Relaxed structures: I4/mmm Ca4As2O(001) on I4/mmm Ca4P2O(001)

1 cell of Ca4As2O(001) on 1 of Ca4P2O(001), with [100] along [010]; the film is strained by −1.1% and −1.1% in the plane and +0.7% along its normal. The learned potential PET-MAD placed the film on the substrate, for up to three pairs of terminations. DFT then relaxed up to 6 Å on each side of the interface, with the rest of the substrate held and the rest of the film rigid, and the same atoms of each slab alone.

The interface (6 As, 24 Ca, 6 O and 6 P atoms), relaxed in r2SCAN+rVV10:
42
Lattice="4.4829 0 0 0 4.4829 0 0 0 57.6" pbc="T T F"
Ca 0.003 0.005 7.272
P 2.236 2.239 7.721
O 4.482 4.481 9.742
Ca 4.48 2.241 9.785
Ca 2.239 4.482 9.783
P 2.241 2.241 11.842
Ca 0 0 12.402
Ca 2.241 2.241 14.705
P 0 0 15.264
Ca 2.241 0 17.305
Ca 0 2.241 17.305
O 2.241 2.241 17.305
P 0 0 19.346
Ca 2.241 2.241 19.906
Ca 0 0 22.209
P 2.241 2.241 22.768
Ca 4.482 2.238 24.801
O 0.001 4.481 24.801
Ca 2.242 4.48 24.801
P 2.241 2.241 26.848
Ca 0.005 4.482 27.358
Ca 2.244 2.241 29.727
As 0 4.48 30.264
Ca 0.001 2.239 32.36
O 2.243 2.239 32.362
Ca 2.241 4.479 32.367
As 0.002 4.482 34.461
Ca 2.243 2.24 34.991
Ca 0.002 4.482 37.415
As 2.243 2.241 37.946
Ca 0.001 2.241 40.068
O 0.002 4.482 40.069
Ca 2.243 4.482 40.069
As 2.243 2.24 42.191
Ca 0.002 4.482 42.721
Ca 2.243 2.24 45.146
As 0.002 4.482 45.676
Ca 0.001 2.239 47.79
O 2.242 2.24 47.838
Ca 2.243 4.48 47.789
As 0.001 4.479 49.915
Ca 2.241 2.246 50.328

The strained slab of I4/mmm Ca4As2O(001) alone (6 As, 12 Ca and 3 O atoms), relaxed in r2SCAN+rVV10:
21
Lattice="4.4829 0 0 0 4.4829 0 0 0 33.6" pbc="T T F"
Ca 2.237 2.245 6.535
As 4.482 4.481 6.947
O 2.241 2.24 9.016
Ca 4.482 2.24 9.073
Ca 2.24 4.482 9.074
As 0.002 4.482 11.198
Ca 2.243 2.24 11.729
Ca 0.002 4.482 14.153
As 2.243 2.241 14.683
Ca 0.001 2.241 16.805
O 0.002 4.482 16.806
Ca 2.243 4.482 16.807
As 2.243 2.24 18.929
Ca 0.002 4.482 19.459
Ca 2.243 2.24 21.883
As 0.002 4.482 22.413
Ca 0.001 2.239 24.527
Ca 2.243 4.48 24.527
O 2.242 2.24 24.576
As 0.001 4.479 26.653
Ca 2.241 2.246 27.065
